Relaxed structures: R-3m KNdTe2(0001) on Cmme Pb2OClF(111)

6 cells of KNdTe2(0001) on 2 of Pb2OClF(111), with [1-210] along [11-2]; the film is strained by −0.3% and −2.9% in the plane and +1.6% along its normal. The learned potential PET-MAD placed the film on the substrate, for up to three pairs of terminations. DFT then relaxed up to 6 Å on each side of the interface, with the rest of the substrate held and the rest of the film rigid, and the same atoms of each slab alone.

The interface (20 Cl, 20 F, 18 K, 18 Nd, 20 O, 40 Pb and 36 Te atoms), relaxed in r2SCAN+rVV10:
172
Lattice="-4.4696 7.7437 0 -9.2501 -7.7437 0 0 0 57.6" pbc="T T F"
Pb -5.674 -3.337 7.078
Pb -3.284 4.407 7.078
Pb -11.499 0.275 7.153
Pb -4.639 0.275 7.153
O -6.315 -1.252 7.343
O -3.925 6.492 7.343
F -7.477 -4.939 7.405
F -5.087 2.804 7.405
Cl -10.09 -2.092 8.212
Cl -3.23 -2.092 8.212
Cl -8.839 1.599 8.482
Cl -1.979 1.599 8.482
F -6.403 -3.298 9.249
O -12.188 0.622 9.247
O -5.328 0.622 9.247
F -4.012 4.446 9.249
Pb -7.141 -0.832 9.397
Pb -4.751 6.911 9.397
Pb -8.277 -4.94 9.705
Pb -5.887 2.804 9.705
Pb -10.448 0.181 10.774
Pb -3.589 0.181 10.774
Pb -4.727 -3.943 11.01
Pb -2.337 3.801 11.01
O -6.566 -5.372 11.236
F -12.27 -1.483 11.221
F -5.41 -1.483 11.221
O -4.176 2.371 11.236
Cl -10.003 -6.318 12.113
Cl -7.613 1.426 12.113
Cl -8.808 -2.674 12.32
Cl -6.418 5.07 12.32
O -5.378 -3.622 13.18
F -11.043 0.25 13.18
F -4.183 0.25 13.18
O -2.988 4.122 13.18
Pb -7.16 -5.072 13.474
Pb -4.769 2.671 13.474
Pb -12.824 -1.44 13.691
Pb -5.964 -1.44 13.691
Pb -10.456 -4.055 14.595
Pb -8.066 3.689 14.595
Pb -9.261 -0.422 14.813
Pb -2.402 -0.422 14.813
O -11.043 -1.873 15.107
O -4.183 -1.873 15.107
F -9.848 1.999 15.107
F -2.988 1.999 15.107
Cl -7.613 -2.821 15.966
Cl -5.223 4.923 15.966
Cl -8.808 -6.921 16.174
Cl -6.418 0.823 16.174
F -11.043 -3.996 17.034
O -9.848 -0.125 17.034
O -2.988 -0.125 17.034
F -8.652 3.747 17.034
Pb -11.629 -1.575 17.328
Pb -4.769 -1.575 17.328
Pb -10.434 2.057 17.545
Pb -3.574 2.057 17.545
Pb -8.066 -0.558 18.449
Pb -1.206 -0.558 18.449
Pb -9.261 -4.669 18.666
Pb -6.871 3.075 18.666
F -9.848 -2.248 18.96
F -2.988 -2.248 18.96
O -8.653 1.624 18.96
O -1.793 1.624 18.96
Cl -12.082 0.676 19.82
Cl -5.223 0.676 19.82
Cl -6.411 -3.397 20.018
Cl -4.06 4.294 20.079
O -9.85 -4.344 20.89
F -8.655 -0.509 20.89
F -1.786 -0.524 20.865
O -7.5 3.374 20.884
Pb -9.315 1.935 21.141
Pb -2.349 1.911 21.174
Pb -10.428 -2.187 21.38
Pb -3.61 -2.17 21.36
Pb -5.796 2.935 22.321
Pb -8.078 -4.774 22.397
Pb -4.461 6.567 22.544
F -9.792 -6.552 22.685
Pb -6.959 -1.116 22.661
O -6.285 5.14 22.777
O -8.712 -2.572 22.866
F -7.648 1.259 22.899
Cl -5.153 -3.632 23.616
Cl -2.781 4.096 23.802
Cl -10.751 0.211 23.914
Cl -3.924 0.032 24.018
F -8.605 -4.58 24.706
F -6.482 2.989 24.691
O -7.611 -0.838 24.836
O -4.97 6.699 24.766
Pb -6.831 5.489 24.946
Pb -9.29 -2.373 25.089
K -1.255 1.574 25.062
Pb -8.334 1.23 25.244
K -4.417 2.388 25.864
K -5.646 -2.043 26.127
Pb -12.537 -0.956 26.242
Te -10.082 0.41 28.246
Te -7.888 -3.457 28.268
Te -0.91 0.383 28.262
Te -5.548 0.458 28.334
Te -7.726 4.265 28.291
Te -3.167 4.332 28.283
Nd -10.037 3.036 30.03
Nd -10.112 -4.71 30.069
Nd -7.818 -0.855 30.065
Nd -3.263 -0.874 30.075
Nd -5.502 3.026 30.127
Nd -12.358 -0.832 30.171
Te -7.866 -5.99 31.889
Te -10.101 -2.118 31.889
Te -5.528 -2.119 31.889
Te -7.762 1.753 31.889
Te -3.189 1.753 31.889
Te -5.424 5.625 31.889
K -7.838 -3.42 34.2
K -10.073 0.452 34.2
K -5.5 0.452 34.2
K -0.926 0.452 34.2
K -7.734 4.324 34.2
K -3.161 4.324 34.2
Te -10.148 -4.721 36.51
Te -12.383 -0.849 36.51
Te -7.81 -0.849 36.51
Te -3.237 -0.849 36.51
Te -10.045 3.022 36.51
Te -5.471 3.022 36.51
Nd -7.872 -6.001 38.322
Nd -10.107 -2.129 38.322
Nd -5.534 -2.129 38.322
Nd -7.769 1.743 38.322
Nd -3.196 1.743 38.322
Nd -5.43 5.614 38.322
Te -7.831 -3.409 40.134
Te -10.066 0.463 40.134
Te -5.493 0.463 40.134
Te -0.92 0.463 40.134
Te -7.728 4.335 40.134
Te -3.155 4.335 40.134
K -10.142 -4.71 42.445
K -12.377 -0.838 42.445
K -7.803 -0.838 42.445
K -3.23 -0.838 42.445
K -10.038 3.034 42.445
K -5.465 3.034 42.445
Te -7.879 -6.012 44.755
Te -10.114 -2.14 44.755
Te -5.54 -2.14 44.755
Te -7.775 1.732 44.755
Te -3.202 1.732 44.755
Te -5.437 5.604 44.755
Nd -7.832 -3.395 46.595
Nd -10.066 0.446 46.607
Nd -5.493 0.446 46.607
Nd -0.92 0.446 46.607
Nd -7.728 4.348 46.595
Nd -3.155 4.348 46.595
Te -10.128 -4.654 48.467
Te -12.363 -0.853 48.451
Te -7.79 -0.853 48.451
Te -3.217 -0.853 48.451
Te -10.024 3.09 48.467
Te -5.451 3.09 48.467
K -7.843 -5.978 50.423
K -7.739 1.766 50.423
K -3.166 1.766 50.423

The slab of Cmme Pb2OClF(111) alone (20 Cl, 20 F, 20 O and 40 Pb atoms), relaxed in r2SCAN+rVV10:
100
Lattice="-4.4696 7.7437 0 -9.2501 -7.7437 0 0 0 32" pbc="T T F"
Pb -5.674 -3.337 7.008
Pb -3.284 4.407 7.008
Pb -11.499 0.275 7.083
Pb -4.639 0.275 7.083
F -7.477 -4.939 7.335
O -6.315 -1.252 7.273
F -5.087 2.804 7.335
O -3.925 6.492 7.273
Cl -10.09 -2.092 8.141
Cl -3.23 -2.092 8.141
Cl -8.839 1.599 8.412
Cl -1.979 1.599 8.412
F -6.403 -3.298 9.178
O -12.188 0.622 9.176
O -5.328 0.622 9.176
F -4.012 4.446 9.178
Pb -7.141 -0.832 9.327
Pb -4.751 6.911 9.327
Pb -8.277 -4.94 9.635
Pb -5.887 2.804 9.635
Pb -10.448 0.181 10.704
Pb -3.589 0.181 10.704
Pb -4.727 -3.943 10.94
Pb -2.337 3.801 10.94
O -6.566 -5.372 11.166
F -12.27 -1.483 11.151
F -5.41 -1.483 11.151
O -4.176 2.371 11.166
Cl -10.003 -6.318 12.043
Cl -7.613 1.426 12.043
Cl -8.808 -2.674 12.25
Cl -6.418 5.07 12.25
O -5.378 -3.622 13.11
F -11.043 0.25 13.11
F -4.183 0.25 13.11
O -2.988 4.122 13.11
Pb -7.16 -5.072 13.404
Pb -4.769 2.671 13.404
Pb -12.824 -1.44 13.621
Pb -5.964 -1.44 13.621
Pb -10.456 -4.055 14.525
Pb -8.066 3.689 14.525
Pb -9.261 -0.422 14.742
Pb -2.402 -0.422 14.742
O -11.043 -1.873 15.036
O -4.183 -1.873 15.036
F -9.848 1.999 15.036
F -2.988 1.999 15.036
Cl -7.613 -2.821 15.896
Cl -5.223 4.923 15.896
Cl -8.808 -6.921 16.103
Cl -6.418 0.823 16.103
F -11.043 -3.996 16.963
O -9.848 -0.125 16.963
O -2.988 -0.125 16.963
F -8.652 3.747 16.963
Pb -11.629 -1.575 17.257
Pb -4.769 -1.575 17.257
Pb -10.434 2.057 17.475
Pb -3.574 2.057 17.475
Pb -8.066 -0.558 18.379
Pb -1.206 -0.558 18.379
Pb -9.261 -4.669 18.596
Pb -6.871 3.075 18.596
F -9.848 -2.248 18.89
F -2.988 -2.248 18.89
O -8.653 1.624 18.89
O -1.793 1.624 18.89
Cl -12.082 0.676 19.75
Cl -5.223 0.676 19.75
Cl -6.433 -3.414 19.982
Cl -4.043 4.33 19.983
O -9.861 -4.368 20.826
F -8.625 -0.515 20.836
F -1.765 -0.516 20.837
O -7.471 3.376 20.826
Pb -9.305 1.946 21.054
Pb -2.446 1.946 21.054
Pb -10.447 -2.182 21.288
Pb -3.588 -2.182 21.289
Pb -8.151 -4.806 22.349
Pb -5.761 2.938 22.349
Pb -6.895 -1.16 22.649
Pb -4.504 6.584 22.649
O -8.702 -2.622 22.814
F -7.636 1.297 22.797
F -0.777 1.298 22.797
O -6.311 5.122 22.814
Cl -5.179 -3.595 23.583
Cl -2.789 4.148 23.582
Cl -10.781 0.076 23.846
Cl -3.921 0.076 23.847
F -8.941 -4.824 24.632
F -6.552 2.919 24.632
O -7.712 -0.737 24.692
O -5.322 7.008 24.692
Pb -9.377 -2.263 24.896
Pb -6.987 5.481 24.896
Pb -8.35 1.341 24.966
Pb -1.49 1.342 24.967

The strained slab of R-3m KNdTe2(0001) alone (18 K, 18 Nd and 36 Te atoms), relaxed in r2SCAN+rVV10:
72
Lattice="-4.4696 7.7437 0 -9.2501 -7.7437 0 0 0 38.4" pbc="T T F"
K -7.914 -6.014 7.229
K -7.811 1.73 7.229
K -3.238 1.73 7.229
Te -7.862 -3.373 9.154
Te -10.098 0.406 9.161
Te -5.525 0.406 9.161
Te -0.951 0.406 9.161
Te -7.758 4.371 9.154
Te -3.185 4.371 9.154
Nd -10.157 -4.675 10.945
Nd -5.583 -4.675 10.945
Nd -5.48 3.069 10.945
Nd -12.393 -0.838 10.988
Nd -7.819 -0.838 10.988
Nd -3.246 -0.838 10.988
Te -7.878 -5.965 12.767
Te -10.113 -2.093 12.767
Te -5.54 -2.093 12.767
Te -7.774 1.778 12.767
Te -3.201 1.778 12.767
Te -5.436 5.65 12.767
K -7.85 -3.395 15.078
K -10.085 0.477 15.078
K -5.512 0.477 15.078
K -0.938 0.477 15.078
K -7.746 4.349 15.078
K -3.173 4.349 15.078
Te -10.16 -4.696 17.388
Te -12.395 -0.824 17.388
Te -7.822 -0.824 17.388
Te -3.249 -0.824 17.388
Te -10.057 3.047 17.388
Te -5.483 3.047 17.388
Nd -7.885 -5.976 19.2
Nd -10.119 -2.104 19.2
Nd -5.546 -2.104 19.2
Nd -7.781 1.768 19.2
Nd -3.208 1.768 19.2
Nd -5.442 5.64 19.2
Te -7.844 -3.384 21.012
Te -10.078 0.488 21.012
Te -5.505 0.488 21.012
Te -0.932 0.488 21.012
Te -7.74 4.36 21.012
Te -3.167 4.36 21.012
K -10.154 -4.685 23.323
K -12.389 -0.813 23.323
K -7.816 -0.813 23.323
K -3.242 -0.813 23.323
K -10.05 3.059 23.323
K -5.477 3.059 23.323
Te -7.891 -5.987 25.633
Te -10.126 -2.115 25.633
Te -5.553 -2.115 25.633
Te -7.787 1.757 25.633
Te -3.214 1.757 25.633
Te -5.449 5.629 25.633
Nd -7.844 -3.37 27.473
Nd -10.078 0.471 27.485
Nd -5.505 0.471 27.485
Nd -0.932 0.471 27.485
Nd -7.74 4.374 27.473
Nd -3.167 4.374 27.473
Te -10.14 -4.628 29.345
Te -5.567 -4.628 29.345
Te -12.375 -0.828 29.329
Te -7.802 -0.828 29.329
Te -3.229 -0.828 29.329
Te -5.463 3.115 29.345
K -7.855 -5.953 31.301
K -7.751 1.791 31.301
K -3.178 1.791 31.301

The interface (20 Cl, 20 F, 18 K, 18 Nd, 20 O, 40 Pb and 36 Te atoms), relaxed in r2SCAN+rVV10:
172
Lattice="-4.4696 7.7437 0 -9.2501 -7.7437 0 0 0 60.48" pbc="T T F"
Cl -8.843 1.624 7.843
Cl -1.984 1.624 7.843
F -6.576 -3.115 8.593
O -12.339 0.657 8.592
O -5.48 0.656 8.592
F -4.185 4.629 8.593
Pb -8.309 -4.917 8.964
Pb -7.16 -0.681 8.963
Pb -5.918 2.826 8.964
Pb -4.769 7.062 8.963
Pb -10.514 0.254 9.812
Pb -3.654 0.254 9.812
Pb -4.86 -3.867 10.054
Pb -2.47 3.877 10.054
O -6.585 -5.343 10.408
O -4.194 2.401 10.408
F -12.357 -1.448 10.49
F -5.498 -1.448 10.49
Cl -9.932 -6.368 11.211
Cl -7.542 1.376 11.211
Cl -8.776 -2.682 11.493
Cl -6.386 5.062 11.493
O -5.363 -3.626 12.359
F -11.018 0.256 12.366
F -4.158 0.256 12.366
O -2.972 4.118 12.359
Pb -7.138 -5.072 12.646
Pb -4.748 2.671 12.646
Pb -12.821 -1.445 12.893
Pb -5.961 -1.446 12.893
Pb -10.456 -4.055 13.796
Pb -8.066 3.689 13.796
Pb -9.261 -0.422 14.013
Pb -2.402 -0.422 14.013
O -11.043 -1.873 14.307
O -4.183 -1.873 14.307
F -9.848 1.999 14.307
F -2.988 1.999 14.307
Cl -7.613 -2.821 15.167
Cl -5.223 4.923 15.167
Cl -8.808 -6.921 15.374
Cl -6.418 0.823 15.374
F -11.043 -3.996 16.234
O -9.848 -0.125 16.234
O -2.988 -0.125 16.234
F -8.652 3.747 16.234
Pb -11.629 -1.575 16.528
Pb -4.769 -1.575 16.528
Pb -10.434 2.057 16.745
Pb -3.574 2.057 16.745
Pb -8.066 -0.558 17.65
Pb -1.206 -0.558 17.65
Pb -9.261 -4.669 17.867
Pb -6.871 3.075 17.867
F -9.848 -2.248 18.161
F -2.988 -2.248 18.161
O -8.653 1.624 18.161
O -1.793 1.624 18.161
Cl -12.082 0.676 19.021
Cl -5.223 0.676 19.021
Cl -6.418 -3.424 19.228
Cl -4.027 4.32 19.228
O -9.848 -4.371 20.088
F -8.653 -0.499 20.088
F -1.793 -0.499 20.088
O -7.457 3.372 20.088
Pb -9.239 1.922 20.382
Pb -2.379 1.922 20.382
Pb -10.434 -2.19 20.599
Pb -3.574 -2.19 20.599
Pb -8.072 -4.841 21.528
Pb -5.671 2.957 21.505
Pb -6.88 -1.175 21.701
Pb -4.486 6.608 21.67
F -9.879 -6.505 22.012
O -8.637 -2.634 22.009
F -7.466 1.246 22.025
O -6.239 5.153 22.019
Cl -5.202 -3.487 22.867
Cl -2.863 4.166 22.872
Cl -10.918 -0.001 23.075
Cl -4.093 0.139 23.203
F -8.599 -4.774 23.862
O -7.469 -0.905 23.942
F -6.119 2.993 23.94
O -4.971 6.929 23.938
Pb -9.133 -2.489 24.244
Pb -6.695 5.433 24.289
Pb -8.05 1.281 24.485
Pb -0.992 1.33 24.637
Pb -12.356 -1.14 25.182
Pb -5.75 -1.277 25.333
Pb -4.549 2.178 25.567
O -6.241 0.851 25.757
O -8.516 -6.923 25.988
F -7.492 -3.057 25.965
F -5.131 4.652 25.963
Cl -2.81 -0.114 26.513
Cl -9.689 -0.017 26.52
Pb -7.136 -5.621 27.129
K -3.669 -2.56 28.078
K -8.516 -2.241 28.13
K -3.939 5.247 28.173
Te -8.509 -5.183 29.927
Te -6.117 -1.24 30.09
Te -8.432 2.543 30.052
Te -3.841 2.563 30.063
Te -10.806 -1.214 30.167
Te -1.597 -1.206 30.225
Nd -10.837 -3.864 31.877
Nd -6.173 -3.861 31.87
Nd -8.438 0.012 31.904
Nd -3.886 0.029 31.917
Nd -6.128 3.852 31.867
Nd -13.032 0.011 31.958
Te -8.498 -2.592 33.697
Te -3.925 -2.592 33.697
Te -10.733 1.28 33.697
Te -6.159 1.28 33.697
Te -1.586 1.28 33.697
Te -3.821 5.152 33.697
K -8.526 -5.163 36.008
K -10.76 -1.291 36.008
K -6.187 -1.291 36.008
K -1.614 -1.291 36.008
K -8.422 2.581 36.008
K -3.849 2.581 36.008
Te -10.789 -3.861 38.318
Te -6.216 -3.861 38.318
Te -13.024 0.011 38.318
Te -8.45 0.011 38.318
Te -3.877 0.011 38.318
Te -6.112 3.883 38.318
Nd -8.491 -2.581 40.13
Nd -3.918 -2.581 40.13
Nd -10.726 1.291 40.13
Nd -6.153 1.291 40.13
Nd -1.58 1.291 40.13
Nd -3.814 5.162 40.13
Te -8.532 -5.173 41.942
Te -10.767 -1.301 41.942
Te -6.194 -1.301 41.942
Te -1.621 -1.301 41.942
Te -8.429 2.571 41.942
Te -3.855 2.571 41.942
K -10.795 -3.872 44.253
K -6.222 -3.872 44.253
K -13.03 0 44.253
K -8.457 0 44.253
K -3.883 0 44.253
K -6.118 3.872 44.253
Te -8.485 -2.57 46.564
Te -3.912 -2.57 46.564
Te -10.72 1.302 46.564
Te -6.146 1.301 46.564
Te -1.573 1.301 46.564
Te -3.808 5.173 46.564
Nd -8.532 -5.187 48.404
Nd -10.767 -1.285 48.415
Nd -6.194 -1.285 48.415
Nd -1.621 -1.285 48.415
Nd -8.429 2.557 48.404
Nd -3.855 2.557 48.404
Te -10.809 -3.929 50.275
Te -6.236 -3.929 50.275
Te -13.043 0.015 50.259
Te -8.47 0.015 50.259
Te -3.897 0.015 50.259
Te -6.132 3.815 50.275
K -8.521 -2.604 52.231
K -3.948 -2.604 52.231
K -3.844 5.139 52.231

The slab of Cmme Pb2OClF(111) alone (20 Cl, 20 F, 20 O and 40 Pb atoms), relaxed in r2SCAN+rVV10:
100
Lattice="-4.4696 7.7437 0 -9.2501 -7.7437 0 0 0 32" pbc="T T F"
Cl -8.843 1.624 6.644
Cl -1.984 1.624 6.644
F -6.576 -3.115 7.394
O -12.339 0.657 7.393
O -5.48 0.656 7.393
F -4.185 4.629 7.394
Pb -8.309 -4.917 7.765
Pb -7.16 -0.681 7.764
Pb -5.918 2.826 7.765
Pb -4.769 7.062 7.764
Pb -10.514 0.254 8.613
Pb -3.654 0.254 8.613
Pb -4.86 -3.867 8.855
Pb -2.47 3.877 8.855
O -6.585 -5.343 9.21
O -4.194 2.401 9.21
F -12.357 -1.448 9.292
F -5.498 -1.448 9.292
Cl -9.932 -6.368 10.013
Cl -7.542 1.376 10.013
Cl -8.776 -2.682 10.295
Cl -6.386 5.062 10.295
O -5.363 -3.626 11.16
F -11.018 0.256 11.168
F -4.158 0.256 11.168
O -2.972 4.118 11.16
Pb -7.138 -5.072 11.447
Pb -4.748 2.671 11.447
Pb -12.821 -1.445 11.695
Pb -5.961 -1.446 11.695
Pb -10.456 -4.055 12.598
Pb -8.066 3.689 12.598
Pb -9.261 -0.422 12.815
Pb -2.402 -0.422 12.815
O -11.043 -1.873 13.109
O -4.183 -1.873 13.109
F -9.848 1.999 13.109
F -2.988 1.999 13.109
Cl -7.613 -2.821 13.969
Cl -5.223 4.923 13.969
Cl -8.808 -6.921 14.176
Cl -6.418 0.823 14.176
F -11.043 -3.996 15.036
O -9.848 -0.125 15.036
O -2.988 -0.125 15.036
F -8.652 3.747 15.036
Pb -11.629 -1.575 15.33
Pb -4.769 -1.575 15.33
Pb -10.434 2.057 15.547
Pb -3.574 2.057 15.547
Pb -8.066 -0.558 16.451
Pb -1.206 -0.558 16.451
Pb -9.261 -4.669 16.668
Pb -6.871 3.075 16.668
F -9.848 -2.248 16.962
F -2.988 -2.248 16.962
O -8.653 1.624 16.962
O -1.793 1.624 16.962
Cl -12.082 0.676 17.822
Cl -5.223 0.676 17.822
Cl -6.418 -3.424 18.029
Cl -4.027 4.32 18.029
O -9.848 -4.371 18.889
F -8.653 -0.499 18.889
F -1.793 -0.499 18.889
O -7.457 3.372 18.889
Pb -9.239 1.922 19.183
Pb -2.379 1.922 19.183
Pb -10.434 -2.19 19.401
Pb -3.574 -2.19 19.401
Pb -8.072 -4.803 20.282
Pb -5.681 2.941 20.282
Pb -6.895 -1.173 20.526
Pb -4.504 6.571 20.526
F -9.869 -6.506 20.819
O -8.66 -2.621 20.824
F -7.478 1.237 20.818
O -6.269 5.124 20.824
Cl -5.259 -3.548 21.697
Cl -2.867 4.196 21.697
Cl -10.959 0.12 21.973
Cl -4.1 0.12 21.972
F -8.523 -4.801 22.691
F -6.133 2.942 22.692
O -7.445 -0.898 22.766
O -5.054 6.846 22.767
Pb -9.161 -2.383 23.119
Pb -6.771 5.361 23.119
Pb -7.986 1.242 23.361
Pb -1.126 1.243 23.362
Pb -6.88 -5.567 24.211
Pb -12.585 -1.31 24.214
Pb -5.726 -1.311 24.213
Pb -4.488 2.176 24.212
O -8.557 -6.892 24.588
F -7.456 -3.118 24.578
O -6.167 0.851 24.587
F -5.066 4.624 24.578
Cl -9.645 -0.125 25.319
Cl -2.783 -0.125 25.32
